Relaxed structures: R3m Ga3PO7(11-20) on Cmcm CaPtO3(001)

1 cell of Ga3PO7(11-20) on 2 of CaPtO3(001), with [1-10-1] along [110]; the film is strained by +2.8% and −1.9% in the plane and −0.5% along its normal. The learned potential PET-MAD placed the film on the substrate, for up to three pairs of terminations. DFT then relaxed up to 6 Å on each side of the interface, with the rest of the substrate held and the rest of the film rigid, and the same atoms of each slab alone.

The interface (12 Ca, 15 Ga, 71 O, 5 P and 12 Pt atoms), relaxed in r2SCAN+rVV10:
115
Lattice="1.571 4.9245 0 -6.284 0 0 0 0 56" pbc="T T F"
O -6.062 0.537 7.188
Ca -4.962 2.478 7.46
O -3.146 3.666 8.769
O 0.047 3.696 8.781
Pt -6.242 0.025 9.08
Pt -1.53 4.875 9.141
O -4.646 1.257 9.415
O -1.566 1.229 9.45
Ca -3.15 2.446 10.885
Ca 0.018 2.418 10.93
O -4.728 4.122 10.948
O -1.565 4.075 10.964
O -4.711 1.262 12.424
O -1.574 1.266 12.433
Pt -3.142 0 12.768
Pt 0 0 12.768
O -3.142 3.654 13.116
O 0 3.654 13.116
O -3.142 0.818 14.607
O 0 0.818 14.607
Ca -4.713 2.474 14.607
Ca -1.571 2.474 14.607
O -3.142 3.654 16.099
O 0 3.654 16.099
Pt -3.142 0 16.447
Pt 0 0 16.447
O -4.713 1.271 16.794
O -1.571 1.271 16.794
Ca -3.142 2.45 18.286
Ca 0 2.45 18.286
O -4.713 4.107 18.286
O -1.571 4.107 18.286
O -4.713 1.271 19.778
O -1.571 1.271 19.778
Pt -3.142 0 20.125
Pt 0 0 20.125
O -3.142 3.654 20.473
O 0 3.654 20.473
O -3.142 0.818 21.964
O 0 0.818 21.964
Ca -4.713 2.474 21.964
Ca -1.571 2.474 21.964
O -3.142 3.654 23.456
O 0 3.654 23.456
Pt 0 0.005 23.802
Pt -1.57 4.913 23.789
O -4.709 1.262 24.139
O -1.575 1.265 24.116
Ca -3.152 2.44 25.637
Ca 0.014 2.437 25.631
O -1.575 4.058 25.595
O -4.704 4.12 25.662
O -1.544 1.198 26.968
O -4.753 1.24 27.117
Pt -3.165 0.01 27.39
Pt -4.706 4.876 27.494
O -3.113 3.685 27.831
O -0.02 3.677 27.792
Ca -1.458 2.342 28.907
O -3.107 0.784 29.21
O 0.033 0.614 29.597
Ga -4.568 1.398 30.019
O -2.162 2.77 30.85
O -4.855 2.738 31.324
Ga 1.21 4.645 31.35
O -4.613 0.116 31.559
O -0.62 4.651 31.596
P -1.928 3.908 31.775
O -0.307 1.006 32.844
Ga -4.864 1.722 33.015
O -2.177 3.417 33.19
O -3.424 1.008 33.942
Ga -1.708 1.706 33.869
O -5.262 3.163 34.114
O -1.489 0.088 35.413
O -1.596 2.752 35.417
P 1.228 3.931 35.416
Ga -1.918 4.627 35.419
O -3.782 4.752 35.423
O -5.234 3.11 36.675
O -3.383 0.908 36.91
Ga -1.677 1.664 36.959
O -0.242 0.9 37.847
Ga -4.822 1.666 37.796
O -2.083 3.11 38.079
O -4.631 0.088 39.337
O -4.738 2.752 39.341
P -1.914 3.931 39.34
Ga 1.224 4.627 39.343
O -0.64 4.752 39.347
O -2.091 3.11 40.599
O -0.241 0.908 40.834
Ga -4.819 1.664 40.883
Ga -1.68 1.666 41.72
O -3.384 0.9 41.771
O -5.225 3.11 42.003
O -1.489 0.088 43.261
O -1.596 2.752 43.264
P 1.228 3.931 43.264
Ga -1.918 4.627 43.266
O -3.782 4.752 43.271
O 0.971 3.065 44.466
O -3.354 0.917 44.75
Ga -1.623 1.651 44.842
Ga -4.852 1.659 45.55
O -0.212 0.774 45.799
O -1.724 3.024 46.081
O -4.622 2.864 46.968
O -4.12 0.056 47.24
P -1.795 3.618 47.492
Ga 1.292 4.705 47.482
O -0.437 4.073 48.056
Ga -4.276 1.65 48.313
O -2.536 2.666 48.481
O -5.884 0.893 48.806

The slab of Cmcm CaPtO3(001) alone (12 Ca, 36 O and 12 Pt atoms), relaxed in r2SCAN+rVV10:
60
Lattice="1.571 4.9245 0 -6.284 0 0 0 0 35.84" pbc="T T F"
O -6.062 0.537 6.829
Ca -4.962 2.478 7.1
O -3.146 3.666 8.409
O 0.047 3.696 8.421
Pt -6.242 0.025 8.72
Pt -1.53 4.875 8.781
O -1.566 1.229 9.09
O -4.646 1.257 9.055
Ca -3.15 2.446 10.525
Ca 0.018 2.418 10.571
O -4.728 4.122 10.588
O -1.565 4.075 10.605
O -4.711 1.262 12.064
O -1.574 1.266 12.073
Pt -3.142 0 12.409
Pt 0 0 12.409
O -3.142 3.654 12.756
O 0 3.654 12.756
O -3.142 0.818 14.248
O 0 0.818 14.248
Ca -4.713 2.474 14.248
Ca -1.571 2.474 14.248
O -3.142 3.654 15.739
O 0 3.654 15.739
Pt -3.142 0 16.087
Pt 0 0 16.087
O -4.713 1.271 16.434
O -1.571 1.271 16.434
Ca -3.142 2.45 17.926
Ca 0 2.45 17.926
O -4.713 4.107 17.926
O -1.571 4.107 17.926
O -4.713 1.271 19.418
O -1.571 1.271 19.418
Pt -3.142 0 19.765
Pt 0 0 19.765
O -3.142 3.654 20.113
O 0 3.654 20.113
O -3.142 0.818 21.605
O 0 0.818 21.605
Ca -4.713 2.474 21.605
Ca -1.571 2.474 21.605
O -3.142 3.654 23.096
O 0 3.654 23.096
Pt 0.001 0 23.439
Pt -1.572 4.913 23.439
O -4.717 1.255 23.799
O -1.569 1.255 23.796
O -4.715 4.066 25.237
Ca -3.127 2.426 25.296
Ca -0.005 2.454 25.328
O -1.585 4.107 25.261
O -4.694 1.238 26.788
O -1.494 1.262 26.767
Pt -3.085 0.031 27.132
Pt -4.651 4.893 27.058
O 0.01 3.677 27.443
O -3.074 3.71 27.463
Ca -1.74 2.47 28.729
O -2.893 0.569 28.999

The strained slab of R3m Ga3PO7(11-20) alone (15 Ga, 35 O and 5 P atoms), relaxed in r2SCAN+rVV10:
55
Lattice="1.571 4.9245 0 -6.284 0 0 0 0 32" pbc="T T F"
O -5.891 0.875 6.557
O -2.552 2.667 6.851
Ga -4.284 1.64 7.034
O -0.431 4.033 7.277
P -1.796 3.605 7.842
Ga 1.272 4.686 7.865
O -4.082 0.061 8.104
O -4.621 2.855 8.378
O -1.736 3.006 9.251
O -0.219 0.757 9.547
Ga -4.853 1.638 9.787
Ga -1.627 1.637 10.497
O -3.359 0.9 10.589
O -5.305 3.052 10.868
O -1.488 0.076 12.07
O -1.595 2.74 12.073
P 1.229 3.919 12.072
Ga -1.917 4.615 12.075
O -3.781 4.74 12.08
O -5.233 3.098 13.332
O -3.382 0.895 13.567
Ga -1.676 1.652 13.616
O -0.241 0.888 14.504
Ga -4.822 1.653 14.453
O -2.083 3.098 14.735
O -4.631 0.076 15.993
O -4.737 2.74 15.997
P -1.913 3.919 15.996
Ga 1.225 4.615 15.999
O -0.639 4.74 16.004
O -2.091 3.098 17.256
O -0.24 0.895 17.491
Ga -4.818 1.652 17.54
O -3.383 0.888 18.428
Ga -1.679 1.653 18.377
O -5.225 3.098 18.659
O -1.488 0.076 19.917
O -1.595 2.74 19.921
P 1.229 3.919 19.92
Ga -1.917 4.615 19.923
O -3.781 4.74 19.928
O 0.972 3.053 21.123
O -3.353 0.905 21.406
Ga -1.622 1.638 21.499
Ga -4.851 1.647 22.207
O -0.211 0.762 22.456
O -1.723 3.012 22.738
O -4.621 2.851 23.624
O -4.119 0.043 23.897
P -1.794 3.606 24.149
Ga 1.293 4.692 24.139
O -0.436 4.061 24.712
Ga -4.275 1.638 24.969
O -2.535 2.654 25.138
O -5.883 0.881 25.463

The interface (12 Ca, 15 Ga, 71 O, 5 P and 12 Pt atoms), relaxed in r2SCAN+rVV10:
115
Lattice="1.571 4.9245 0 -6.284 0 0 0 0 56" pbc="T T F"
O -6.062 0.537 6.992
Ca -4.962 2.478 7.263
O -3.146 3.666 8.572
O 0.047 3.696 8.584
Pt -6.242 0.025 8.883
Pt -1.53 4.875 8.944
O -4.646 1.257 9.218
O -1.566 1.229 9.253
Ca -3.15 2.446 10.688
Ca 0.018 2.418 10.734
O -4.728 4.122 10.751
O -1.565 4.075 10.767
O -4.711 1.262 12.227
O -1.574 1.266 12.236
Pt -3.142 0 12.571
Pt 0 0 12.571
O -3.142 3.654 12.919
O 0 3.654 12.919
O -3.142 0.818 14.411
O 0 0.818 14.411
Ca -4.713 2.474 14.411
Ca -1.571 2.474 14.411
O -3.142 3.654 15.902
O 0 3.654 15.902
Pt -3.142 0 16.25
Pt 0 0 16.25
O -4.713 1.271 16.597
O -1.571 1.271 16.597
Ca -3.142 2.45 18.089
Ca 0 2.45 18.089
O -4.713 4.107 18.089
O -1.571 4.107 18.089
O -4.713 1.271 19.581
O -1.571 1.271 19.581
Pt -3.142 0 19.928
Pt 0 0 19.928
O -3.142 3.654 20.276
O 0 3.654 20.276
O -3.142 0.818 21.767
O 0 0.818 21.767
Ca -4.713 2.474 21.767
Ca -1.571 2.474 21.767
O -3.142 3.654 23.259
O 0 3.654 23.259
Pt -6.283 0.001 23.605
Pt -1.573 4.917 23.595
O -4.71 1.266 23.934
O -1.574 1.262 23.941
Ca -3.158 2.434 25.423
O -1.597 4.095 25.42
Ca 0.016 2.462 25.455
O -4.69 4.111 25.453
O -1.55 1.252 26.85
O -4.732 1.258 26.888
Pt -3.129 0.028 27.228
Pt 1.56 4.921 27.279
O -0.031 3.683 27.605
O -3.101 3.797 27.845
Ca -1.422 2.346 28.945
O -3.061 0.603 29.154
O -0.027 0.635 29.248
Ga -4.687 0.044 29.658
O -3.097 3.235 30.555
O -4.564 1.31 31.436
P -3.282 2.2 31.643
O -0.387 3.399 31.559
O -2.062 1.239 31.705
Ga -0.043 1.79 32.179
Ga -0.41 4.566 32.935
O -3.421 2.833 33.016
O -0.207 0.256 33.143
O -3.384 0.221 34.014
Ga -3.504 4.386 34.005
O -0.005 2.913 34.185
O -5.29 1.061 35.51
O -1.426 1.322 35.52
Ga -3.29 1.447 35.516
P -0.153 2.143 35.513
O -3.613 3.321 35.514
O 0.025 2.964 36.772
O -3.396 0.242 37.007
Ga -3.531 4.41 37.056
O -0.254 0.249 37.944
Ga -0.386 4.408 37.893
O -3.125 2.964 38.176
O -2.148 1.061 39.434
O -4.569 1.322 39.444
Ga -0.148 1.447 39.44
P -3.295 2.143 39.437
O -0.471 3.321 39.438
O -3.117 2.964 40.696
O -0.254 0.242 40.931
Ga -0.39 4.41 40.98
Ga -3.528 4.408 41.817
O -3.396 0.249 41.868
O 0.017 2.964 42.1
O -5.29 1.061 43.358
O -1.426 1.322 43.368
Ga -3.29 1.447 43.364
P -0.153 2.143 43.361
O -3.613 3.321 43.361
O 0.045 2.986 44.598
O -3.405 0.218 44.86
Ga -3.57 4.443 44.878
O -0.231 0.307 45.837
Ga -0.363 4.404 45.792
O -3.486 2.93 46.062
O -2.166 1.107 47.18
Ga -0.335 1.621 47.294
P -3.358 2.022 47.253
O -0.411 3.382 47.278
O -4.55 1.044 47.384
Ga -3.741 4.589 48.532
O -3.269 2.887 48.562
O -0.24 0.779 48.988

The strained slab of R3m Ga3PO7(11-20) alone (15 Ga, 35 O and 5 P atoms), relaxed in r2SCAN+rVV10:
55
Lattice="1.571 4.9245 0 -6.284 0 0 0 0 32" pbc="T T F"
O 0.039 0.57 6.562
O -3.592 2.708 6.9
Ga -5.016 3.852 7.003
O -0.207 3.242 7.912
O -2.172 1.001 8.167
Ga -0.124 1.399 8.189
P -3.282 2.058 8.277
O -4.577 1.46 8.794
O -2.731 3.124 9.244
O -0.249 0.002 9.49
Ga -0.457 4.296 9.531
Ga -3.473 4.387 10.458
O -3.312 0.142 10.597
O 0.011 2.856 10.672
O -5.269 1.008 11.975
O -1.405 1.268 11.985
Ga -3.269 1.394 11.981
P -0.131 2.089 11.978
O -3.591 3.268 11.979
O 0.047 2.911 13.237
O -3.375 0.189 13.472
Ga -3.51 4.356 13.521
O -0.233 0.196 14.409
Ga -0.365 4.355 14.358
O -3.104 2.911 14.641
O -2.127 1.008 15.899
O -4.547 1.268 15.909
Ga -0.127 1.394 15.905
P -3.273 2.089 15.902
O -0.449 3.268 15.902
O -3.096 2.911 17.161
O -0.233 0.189 17.396
Ga -0.368 4.356 17.445
O -3.374 0.196 18.333
Ga -3.507 4.355 18.282
O 0.038 2.911 18.565
O -5.269 1.008 19.823
O -1.405 1.268 19.833
Ga -3.269 1.394 19.828
P -0.131 2.089 19.826
O -3.591 3.268 19.826
O 0.066 2.933 21.062
O -3.384 0.165 21.325
Ga -3.549 4.39 21.343
O -0.209 0.254 22.302
Ga -0.341 4.35 22.257
O -3.465 2.877 22.527
O -2.144 1.054 23.645
P -3.337 1.969 23.718
O -0.39 3.329 23.743
O -4.529 0.991 23.849
Ga -0.314 1.568 23.759
O -3.248 2.834 25.027
Ga -3.72 4.536 24.997
O -0.219 0.726 25.453
